Relaxed structures from a DFT study of the aqueous cleavage of the Si-Sn bond of SiH2(OH)-SnH3 (a cluster model of SiGeSn) by water; 3 further explicit waters

They can include metastable forms and fragments. Learned potentials proposed many of the starting structures.

The reactants' complex (14 H, 5 O, 1 Si and 1 Sn atoms, singlet), relaxed in B3LYP-D4 in a continuum of water:
21
pbc="F F F"
O 0.804 1.093 1.328
Si -0.567 0.653 2.155
Sn -2.143 -0.87 0.779
O 1.007 -1.885 -1.448
O 2.56 -0.886 0.581
O 0.583 2.309 -1.002
O -0.291 0.259 -2.549
H 0.695 1.591 0.461
H -0.096 -0.072 3.36
H -1.32 1.861 2.594
H -2.663 -0.132 -0.685
H -1.408 -2.368 0.361
H -3.56 -1.242 1.682
H 0.307 -2.363 -0.975
H 1.599 -1.544 -0.731
H 3.385 -0.476 0.28
H 1.996 -0.137 0.888
H 0.241 1.597 -1.607
H -0.09 3.006 -1.019
H -1.217 0.132 -2.286
H 0.18 -0.527 -2.167

The products' complex (14 H, 5 O, 1 Si and 1 Sn atoms, singlet), relaxed in B3LYP-D4 in a continuum of water:
21
pbc="F F F"
O -1.257 -0.821 -1.724
Si -0.77 -2.146 -0.877
Sn 2.363 1.453 -1.128
O -1.61 1.443 -0.227
O 1.021 -0.625 2.006
O 0.753 -2.029 -0.274
O -1.598 0.154 2.236
H -0.783 1.955 -0.254
H -0.757 -3.256 -1.851
H -1.72 -2.397 0.238
H 1.464 0.905 -2.473
H 3.393 0.21 -0.563
H 3.301 2.815 -1.579
H 0.89 -1.513 0.568
H -2.311 2.07 -0.466
H 0.088 -0.326 2.154
H 1.505 0.187 1.785
H 1.295 1.912 0.132
H -1.698 0.631 1.38
H -2.147 -0.639 2.143
H -1.421 0.017 -1.227

An intermediate (14 H, 5 O, 1 Si and 1 Sn atoms, singlet), relaxed in B3LYP-D4 in a continuum of water:
21
pbc="F F F"
O -0.876 -1.556 0.774
Si -1.088 -0.403 1.944
Sn 3.086 -1.083 0.401
O 0.33 0.604 -2.125
O -1.46 -1.175 -1.867
O -0.493 2.451 -0.594
O -0.153 0.934 1.653
H 0.06 -1.868 0.66
H -2.493 0.034 1.865
H -0.736 -0.97 3.264
H 1.614 -2.139 0.581
H 2.303 0.214 1.41
H 2.375 -0.344 -1.106
H -0.416 -0.12 -2.062
H 1.152 0.213 -1.69
H -1.382 -1.361 -0.899
H 0.026 1.399 -1.529
H 0.086 3.229 -0.559
H -2.354 -0.821 -1.996
H -0.401 2.008 0.286
H 0.821 0.754 1.588
